Relaxed structures: amorphous Co61Si19B11Cu9

A learned potential made each cell by melting and quenching, and DFT then relaxed it at 0 K.

A cell of the glass, with its volume free (B11Co60Cu9Si19), relaxed in r2SCAN:
99
Lattice="10.117 0 0 0 10.117 0 0 0 10.117" pbc="T T T"
Co 9.343 2.946 0.032
Cu 0.046 5.204 0.102
Co 4.622 2.216 0.211
Co 8.158 6.964 0.43
B 8.674 8.853 0.433
Co 2.446 0.976 0.582
Co 4.368 9.553 0.635
Co 2.189 6.085 0.865
Si 2.172 8.542 0.929
Co 8.404 0.573 1.022
Co 1.885 3.536 0.989
Si 5.765 7.586 1.035
Co 6.225 3.862 1.429
Co 4.614 5.601 1.631
B 1.087 0.051 1.768
Co 8.418 4.814 1.784
Co 6.107 0.986 1.871
B 4.011 1.171 1.905
Co 0.254 1.788 1.87
Si 8.176 2.548 2.028
Si 3.955 3.352 2.032
Co 9.828 8.731 1.989
Co 0.323 6.423 2.202
Co 7.293 8.846 2.203
Co 3.578 7.522 2.45
Si 0.435 4.018 2.62
Co 2.84 9.87 2.675
Si 8.182 6.845 2.752
Si 5.059 9.249 2.827
Co 2.592 4.981 2.981
B 6.856 5.225 2.974
Co 2.251 2.181 3.169
Co 8.394 0.703 3.425
Co 5.873 6.991 3.426
Si 1.626 8.061 3.486
Co 0.704 0.151 3.717
Co 5.189 4.382 3.67
B 4.156 6.055 3.694
Si 5.866 2.113 3.942
Co 7.528 3.567 3.874
Co 9.33 5.197 4.133
B 1.022 5.908 4.054
Co 9.837 2.473 4.259
Co 9.669 7.674 4.34
Co 6.277 10.037 4.457
Cu 3.913 0.887 4.593
Si 7.503 8.214 4.633
Cu 4.041 8.524 4.834
Co 3.584 3.313 4.926
Co 2.686 6.54 4.866
Co 1.403 4.091 5.039
Co 7.307 5.845 5.015
Si 9.38 9.863 5.354
Co 1.635 1.362 5.533
Cu 7.817 1.672 5.708
Cu 4.874 5.72 5.654
Co 1.419 8.781 5.67
Si 8.48 3.994 5.933
Cu 6.019 3.44 6.004
Co 0.732 6.284 6.099
Co 5.976 7.724 6.337
Si 5.218 10.113 6.392
Cu 8.549 7.216 6.631
Co 0.138 2.753 6.747
B 2.15 2.98 6.773
Cu 7.501 9.635 6.823
Co 3.017 9.877 6.78
Co 4.034 2.116 6.907
B 1.217 4.576 6.976
Co 3.05 7.438 7.045
Co 3.295 4.576 7.125
Co 0.112 0.118 7.39
Co 6.949 5.322 7.398
Si 0.547 7.917 7.682
Co 8.033 2.944 7.946
Cu 9.496 5.082 7.891
Co 6.114 1.341 8.015
Si 4.774 6.151 7.971
Co 1.897 1.423 8.199
Co 4.883 8.771 8.279
Co 5.5 3.621 8.447
B 10.041 1.99 8.529
Si 6.919 7.451 8.47
B 3.372 2.975 8.615
Co 1.859 6.08 8.575
Si 8.31 0.776 8.731
Co 1.46 3.702 8.736
Co 8.781 8.672 8.653
Si 3.975 0.681 8.801
Co 2.262 9.089 8.838
Si 7.764 4.546 9.607
Co 3.672 4.634 9.735
Co 5.963 5.777 9.809
Co 3.821 7.234 9.795
Co 0.261 0.14 9.933
Co 6.696 9.472 9.879
B 1.011 2.107 9.97
Co 0.417 7.614 10.02
Co 6.969 2.213 10.059

A cell of the glass, with its volume free (B11Co62Cu9Si19), relaxed in r2SCAN:
101
Lattice="10.1954 0 0 0 10.1954 0 0 0 10.1954" pbc="T T T"
Co 2.807 8.254 0.205
Co 6.604 0.318 0.535
Co 5.091 2.181 0.488
Co 9.18 3.08 0.614
Si 4.211 9.988 0.723
Co 10.174 5.207 0.756
Co 6.176 6.501 0.945
Si 0.583 1.525 1.01
Co 5.893 4.236 1.047
Co 8.647 6.886 1.228
Cu 3.536 6.328 1.385
Si 7.148 8.523 1.4
Si 1.303 9.421 1.38
Co 2.931 2.352 1.535
Si 2.026 4.568 1.475
Co 9.249 9.626 1.46
Co 8.02 4.66 2.004
Co 7.197 2.226 2.057
Cu 1.038 7.001 2.126
Co 5.176 0.785 2.436
B 5.075 2.784 2.433
Co 5.126 8.431 2.363
Co 0.221 3.485 2.589
Co 3.833 4.278 2.846
Cu 3.106 9.764 2.859
Si 5.151 6.114 2.993
Co 1.463 1.343 3.064
Co 9.291 1.152 3.207
Co 7.277 10.019 3.195
Si 9.032 8.189 3.314
B 2.157 3.224 3.421
Co 6.239 4.124 3.497
Co 9.501 5.73 3.454
Co 7.14 6.989 3.456
Cu 2.947 7.45 3.489
Co 0.762 9.241 3.604
Co 1.714 5.121 3.825
Co 3.732 1.962 3.876
Co 8.551 3.254 3.94
Si 6.26 1.865 4.198
B 3.776 5.481 4.413
Si 0.83 7.061 4.625
Co 4.905 10.005 4.577
B 0.405 0.681 4.719
Co 4.982 7.463 4.827
Si 7.681 5.235 4.857
Co 0.838 2.763 4.959
Si 6.841 8.774 5.001
Co 2.392 0.457 5.075
Co 9.029 9.702 5.265
Co 3.202 3.774 5.474
Co 8.911 7.195 5.565
Co 5.285 5.201 5.749
Si 3.257 8.68 5.685
Si 8.862 1.863 5.842
Co 2.875 6.448 5.809
B 6.626 6.902 5.787
Co 6.865 3.28 5.884
Co 6.874 0.627 6.083
Co 4.549 1.586 6.104
Cu 9.458 4.373 6.111
Co 0.989 8.675 6.227
B 2.382 2.018 6.415
Co 0.602 0.969 6.697
B 4.964 3.564 6.73
Cu 0.848 6.13 6.992
Co 4.992 9.319 7.026
Co 7.476 5.72 7.122
B 9.357 8.584 7.134
Co 1.341 3.62 7.233
Co 7.373 8.334 7.182
Co 5.154 6.982 7.322
Co 2.753 0.162 7.424
Co 8.773 0.21 7.663
Co 3.368 5.158 7.689
Co 6.019 2.213 7.914
Co 3.552 2.815 7.931
Si 7.867 3.644 7.889
Co 2.648 7.772 7.921
B 1.73 1.797 8.207
Si 6.684 0.02 8.418
Cu 9.755 2.336 8.429
Co 9.23 6.931 8.379
Co 0.602 9.44 8.524
Cu 5.7 4.637 8.612
Si 10.082 4.73 8.698
Co 4.577 0.739 8.876
B 3.51 9.282 8.921
Si 6.94 6.91 9.006
Si 4.236 6.51 9.41
Co 1.878 5.85 9.461
Co 5.399 8.52 9.568
Co 8.211 8.813 9.554
B 3.319 2.244 9.777
Co 7.165 2.668 9.816
Co 1.478 3.181 9.765
Co 7.973 5.046 9.761
Co 2.251 0.57 9.887
Si 8.683 0.854 9.923
Co 3.739 4.23 10.124
Cu 0.368 7.739 10.168

A cell of the glass, with its volume free (B11Co60Cu9Si19), relaxed in r2SCAN:
99
Lattice="10.0963 0 0 0 10.0963 0 0 0 10.0963" pbc="T T T"
Cu 1.599 2.691 0.141
Co 9.19 9.683 0.143
B 4.777 1.913 0.192
Si 6.996 9.254 0.346
Co 9.376 1.979 0.482
Co 7.736 5.26 0.563
B 4.089 5.304 0.724
Si 4.679 8.271 0.732
Co 5.61 3.774 0.773
B 9.774 5.984 0.767
Co 0.727 8.123 0.78
Co 2.934 6.956 1.217
Cu 1.952 4.727 1.297
Co 8.416 7.575 1.322
B 2.547 8.964 1.251
Co 5.166 0.297 1.445
Co 5.662 6.26 1.378
Co 1.249 0.451 1.556
Co 3.43 2.311 1.737
Si 7.69 2.87 1.725
Co 7.554 0.593 1.961
Co 9.625 4.13 2.012
Si 1.226 2.615 2.436
B 8.714 5.888 2.404
Co 0.544 6.467 2.493
Si 9.558 9.358 2.472
Co 4.147 4.484 2.592
Si 3.205 0.342 2.735
Co 5.608 2.353 2.733
Co 6.502 8.439 2.668
B 7.184 6.615 2.881
Co 4.134 8.311 2.944
Co 9.451 1.556 2.959
Co 7.152 4.635 3.007
Co 1.689 8.548 3.232
Si 2.73 6.296 3.328
Co 1.459 4.437 3.718
Co 5.142 6.178 3.708
Si 5.71 0.194 3.759
Co 8.736 7.689 3.8
Si 3.689 2.73 4.123
Co 7.967 9.986 4.129
Cu 7.52 2.323 4.218
Cu 1.35 0.842 4.299
Co 9.352 5.348 4.261
Co 9.919 3.025 4.816
Co 5.675 3.959 4.77
Co 3.665 9.703 4.846
Si 0.59 7.249 4.867
B 9.412 1.055 4.971
Co 7.062 6.238 5.011
Co 3.421 4.908 5.081
Cu 5.302 8 5.074
Co 2.852 7.264 5.326
Co 5.406 1.725 5.475
Si 7.886 4.231 5.555
Si 7.495 8.447 5.726
Si 1.882 3.276 5.844
Co 9.666 9.24 5.795
Co 3.18 1.492 6.035
Co 0.952 5.322 5.998
Si 1.79 9.302 6.009
Cu 7.783 0.936 6.294
Si 5.274 5.523 6.386
Co 8.978 6.82 6.538
Co 5.605 9.755 6.619
Co 0.646 1.343 6.741
Co 4.128 3.635 7.122
Cu 6.662 3.038 7.222
Cu 9.308 3.449 7.21
Co 3.889 7.962 7.183
Si 2.911 5.733 7.329
Co 6.177 7.303 7.336
Co 1.18 7.434 7.286
Co 3.068 9.986 7.715
B 0.062 5.602 7.858
Co 1.495 4.003 8.005
Co 7.873 5.363 7.98
Co 7.754 8.973 8.032
B 6.734 0.608 8.101
Si 10.027 9.135 8.079
Co 4.864 1.435 8.158
Si 2.611 2.061 8.207
Co 8.763 1.166 8.424
B 0.289 2.392 8.681
Co 5.776 5.016 8.813
Co 5.291 9.194 8.904
B 5.371 3.075 8.99
Co 9.329 7.029 9.107
Co 1.049 0.553 9.216
Co 4.228 6.68 9.158
Si 7.815 3.391 9.289
Co 2.474 8.363 9.26
Cu 3.456 4.095 9.429
Co 1.564 6.128 9.372
Co 6.825 7.157 9.514
Co 9.839 4.412 9.574
Co 6.702 1.546 9.902
Co 3.264 0.531 10.051

A cell of the glass, with its volume free (B11Co62Cu9Si19), relaxed in r2SCAN:
101
Lattice="10.2033 0 0 0 10.2033 0 0 0 10.2033" pbc="T T T"
Co 3.438 9.114 0.149
Co 1.333 0 0.21
Si 0.712 6.23 0.189
Co 3.003 6.506 0.219
Si 7.441 0.282 0.42
Si 5.067 4.794 0.371
Co 8.815 4.847 0.428
Co 5.27 7.144 0.526
Co 5.291 1.379 0.594
Cu 7.248 2.886 0.775
Si 9.808 8.791 1.079
Cu 2.968 4.025 1.156
Co 1.399 2.113 1.381
Co 9.556 0.773 1.537
B 3.634 2.059 1.515
Si 7.273 7.785 1.534
Co 5.65 9.414 1.531
Co 0.675 4.676 1.815
Co 9.348 6.787 1.786
Co 1.58 7.972 1.797
Co 6.846 5.581 1.932
Co 9.387 2.989 2.11
Co 5.21 3.386 2.11
Si 3.843 8.083 2.152
Co 3.032 0.167 2.257
Co 4.189 5.778 2.343
B 0.975 10.031 2.258
Co 7.204 1.158 2.435
Si 5.004 1.254 3.03
Co 7.36 3.487 3.164
Si 8.887 5.132 3.171
Co 3.044 2.677 3.293
B 5.64 4.936 3.37
Cu 2.266 4.961 3.501
Co 5.603 7.354 3.464
Si 6.819 9.41 3.494
Co 9.105 9.829 3.518
Co 1.016 1.367 3.679
Si 0.552 7.016 3.823
Co 8.058 7.457 3.761
Si 8.953 1.805 4.012
Co 1.274 9.162 3.999
Co 2.951 7.245 4.068
Co 0.315 3.737 4.222
Si 3.394 9.504 4.441
Co 6.752 1.318 4.745
Co 5.602 3.398 4.668
Co 4.246 5.295 4.825
Co 6.871 5.659 4.834
B 0.113 0.08 5.167
Cu 4.244 1.451 5.244
Co 9.356 5.864 5.225
Co 8.246 3.606 5.281
Co 2.314 3.084 5.413
Co 9.401 8.438 5.41
Co 6.645 8.736 5.602
Co 1.523 5.573 5.739
Si 4.671 7.586 5.653
Co 2.028 0.486 5.949
Co 0.238 1.984 5.94
B 7.955 7.109 5.989
Co 8.462 0.495 6.134
B 10.018 4.308 6.277
B 5.843 4.902 6.382
Cu 2.25 7.936 6.538
Co 4.243 9.62 6.536
Co 4.413 3.494 6.652
Si 6.118 0.596 6.791
Co 6.674 2.9 6.841
B 2.757 4.519 6.856
Co 7.946 5.139 7.102
Co 4.038 5.937 7.052
Co 6.356 6.882 7.286
Cu 10.099 7.028 7.266
Cu 0.321 9.508 7.294
Co 3.184 1.792 7.513
Co 9.057 2.842 7.469
Co 1.225 3.571 7.518
Co 8.117 8.743 7.527
B 5.827 8.805 7.558
B 9.277 0.938 7.917
Si 2.656 9.843 8.223
Co 1.878 5.967 8.267
Co 5.731 4.698 8.389
Co 0.971 1.377 8.474
Co 4.178 7.94 8.459
Co 7.375 1.228 8.576
Co 9.804 4.942 8.604
Si 5.171 2.45 8.707
Co 4.993 0.072 8.847
Co 3.376 4.139 8.825
Si 7.621 3.68 8.924
B 4.335 6.038 8.992
Co 1.384 8.12 9.211
Co 6.729 8.565 9.441
Co 9.242 9.86 9.411
Cu 9.047 7.352 9.45
Si 7.076 6.128 9.562
Si 1.3 3.596 9.778
Co 3.092 1.549 9.857
Cu 9.435 2.347 9.883
